Relaxed structures: Ni(001) on LiGaO2(100) (β-NaFeO2 structure)

The metal film is strained to fit the substrate, and the learned potential PET-MAD placed it. DFT then relaxed the substrate's upper half and the film's two nearest planes, with the rest of the film rigid.

The interface (16 Ga, 16 Li, 40 Ni and 32 O atoms), relaxed in r2SCAN+rVV10:
104
Lattice="0 4.9863 0 -12.6627 0 0 0 0 26.9277" pbc="T T F"
O -8.732 0.642 5.5
O -2.401 0.642 5.5
Li -11.949 2.515 5.519
Li -8.672 2.503 5.521
Li -5.618 2.515 5.519
Li -2.34 2.503 5.521
O -11.889 0.669 5.578
O -5.557 0.669 5.578
Ga -10.302 0.051 6.17
Ga -3.971 0.051 6.17
O -7.142 3.185 6.207
O -0.811 3.185 6.207
O -10.323 3.185 6.326
O -3.992 3.185 6.326
Ga -7.151 4.982 6.258
Ga -0.82 4.982 6.258
Li -7.119 2.545 7.984
Li -0.788 2.545 7.984
O -7.202 0.578 8.069
O -0.87 0.578 8.069
O -10.231 0.679 8.064
O -3.9 0.679 8.064
Ga -10.301 2.577 8.057
Ga -3.97 2.577 8.057
O -8.775 3.165 8.901
O -2.443 3.165 8.901
Ga -8.699 0.029 8.968
Ga -2.368 0.029 8.968
Li -11.876 0.05 8.96
Li -5.544 0.05 8.96
O -11.798 3.073 9.004
O -5.466 3.073 9.004
O -8.689 0.596 10.712
O -2.386 0.592 10.713
O -11.965 0.682 10.827
O -5.631 0.681 10.823
Ga -11.884 2.537 10.765
Ga -5.56 2.534 10.765
Li -8.744 2.557 10.773
Li -2.421 2.556 10.784
Ga -7.177 0.048 11.62
Ga -0.857 0.045 11.606
Li -10.296 0.058 11.648
O -7.077 3.182 11.606
O -0.757 3.184 11.567
Li -3.987 0.059 11.67
O -10.386 3.089 11.711
O -4.096 3.087 11.771
O -0.92 0.625 13.343
O -7.199 0.62 13.368
O -10.175 0.704 13.482
O -3.927 0.692 13.539
Ga -10.339 2.546 13.487
Ga -4.032 2.537 13.535
Li -7.13 2.561 13.484
Li -0.795 2.563 13.47
Li -11.893 0.016 14.03
Li -5.589 0.001 14.16
O -11.847 3.139 14.342
O -8.797 3.228 14.321
O -2.457 3.218 14.28
Ga -2.362 0.136 14.427
Ga -8.652 0.152 14.454
O -5.476 3.127 14.579
Ni -11.95 3.211 16.224
Ni -6.844 3.193 16.215
Ni -1.876 3.192 16.24
Ni -9.394 3.208 16.278
Ni -4.403 3.229 16.287
Ni -6.971 0.701 16.435
Ni -11.976 0.728 16.537
Ni -4.307 0.724 16.451
Ni -9.443 0.732 16.557
Ni -1.82 0.728 16.569
Ni -10.702 2.019 18.042
Ni -8.135 2.01 18.037
Ni -5.642 1.972 18.008
Ni -3.124 2.011 18.047
Ni -0.564 2.028 18.039
Ni -10.707 4.42 18.037
Ni -8.133 4.427 18.032
Ni -3.128 4.431 18.041
Ni -0.561 4.413 18.035
Ni -5.643 4.457 18.012
Ni -11.966 0.727 19.735
Ni -9.433 0.727 19.735
Ni -6.901 0.727 19.735
Ni -4.368 0.727 19.735
Ni -1.836 0.727 19.735
Ni -11.966 3.22 19.735
Ni -9.433 3.22 19.735
Ni -6.901 3.22 19.735
Ni -4.368 3.22 19.735
Ni -1.836 3.22 19.735
Ni -10.7 1.974 21.468
Ni -8.167 1.974 21.468
Ni -5.634 1.974 21.468
Ni -3.102 1.974 21.468
Ni -0.569 1.974 21.468
Ni -10.7 4.467 21.468
Ni -8.167 4.467 21.468
Ni -5.634 4.467 21.468
Ni -3.102 4.467 21.468
Ni -0.569 4.467 21.468

The substrate's slab alone (16 Ga, 16 Li and 32 O atoms), relaxed in r2SCAN+rVV10:
64
Lattice="0 4.9863 0 -12.6627 0 0 0 0 26.9277" pbc="T T F"
O -8.732 0.642 5.5
O -2.401 0.642 5.5
Li -11.949 2.515 5.519
Li -8.672 2.503 5.521
Li -5.618 2.515 5.519
Li -2.34 2.503 5.521
O -11.889 0.669 5.578
O -5.557 0.669 5.578
Ga -10.302 0.051 6.17
Ga -3.971 0.051 6.17
O -7.142 3.185 6.207
O -0.811 3.185 6.207
O -10.323 3.185 6.326
O -3.992 3.185 6.326
Ga -7.151 4.982 6.258
Ga -0.82 4.982 6.258
Li -7.119 2.545 7.984
Li -0.788 2.545 7.984
O -7.202 0.578 8.069
O -0.87 0.578 8.069
O -10.231 0.679 8.064
O -3.9 0.679 8.064
Ga -10.301 2.577 8.057
Ga -3.97 2.577 8.057
O -8.775 3.165 8.901
O -2.443 3.165 8.901
Ga -8.699 0.029 8.968
Ga -2.368 0.029 8.968
Li -11.876 0.05 8.96
Li -5.544 0.05 8.96
O -11.798 3.073 9.004
O -5.466 3.073 9.004
O -8.693 0.573 10.733
O -2.361 0.573 10.733
O -11.948 0.689 10.805
O -5.616 0.689 10.805
Li -8.748 2.549 10.79
Li -2.416 2.549 10.79
Ga -11.867 2.551 10.773
Ga -5.535 2.551 10.773
O -7.088 3.177 11.55
O -0.756 3.177 11.55
Li -10.354 0.042 11.617
Ga -7.133 0.031 11.582
Li -4.023 0.042 11.617
Ga -0.802 0.031 11.582
O -10.376 3.065 11.725
O -4.044 3.065 11.725
O -7.254 0.595 13.367
O -0.922 0.595 13.367
O -10.329 0.683 13.566
O -3.997 0.683 13.566
Li -7.145 2.536 13.55
Li -0.814 2.536 13.55
Ga -10.49 2.56 13.556
Ga -4.158 2.56 13.556
Ga -8.788 4.877 13.963
Ga -2.456 4.877 13.963
O -8.848 3.138 14.248
O -2.516 3.138 14.248
O -11.953 3.127 14.342
O -5.622 3.127 14.342
Li -11.977 4.934 14.289
Li -5.646 4.934 14.289

The strained film alone (40 Ni atoms), relaxed in r2SCAN+rVV10:
40
Lattice="0 4.9863 0 -12.6627 0 0 0 0 26.9277" pbc="T T F"
Ni -11.992 2.099 16.705
Ni -9.46 2.099 16.705
Ni -6.927 2.099 16.705
Ni -4.395 2.099 16.705
Ni -1.862 2.099 16.705
Ni -11.992 4.592 16.705
Ni -9.46 4.592 16.705
Ni -6.927 4.592 16.705
Ni -4.395 4.592 16.705
Ni -1.862 4.592 16.705
Ni -10.726 0.852 18.319
Ni -8.194 0.852 18.319
Ni -5.661 0.852 18.319
Ni -3.129 0.852 18.319
Ni -0.596 0.852 18.319
Ni -10.726 3.345 18.319
Ni -8.194 3.345 18.319
Ni -5.661 3.345 18.319
Ni -3.129 3.345 18.319
Ni -0.596 3.345 18.319
Ni -11.994 2.097 20.036
Ni -9.461 2.097 20.036
Ni -6.929 2.097 20.036
Ni -4.396 2.097 20.036
Ni -1.864 2.097 20.036
Ni -11.994 4.59 20.036
Ni -9.461 4.59 20.036
Ni -6.929 4.59 20.036
Ni -4.396 4.59 20.036
Ni -1.864 4.59 20.036
Ni -10.728 0.851 21.769
Ni -8.195 0.851 21.769
Ni -5.663 0.851 21.769
Ni -3.13 0.851 21.769
Ni -0.598 0.851 21.769
Ni -10.728 3.344 21.769
Ni -8.195 3.344 21.769
Ni -5.663 3.344 21.769
Ni -3.13 3.344 21.769
Ni -0.598 3.344 21.769
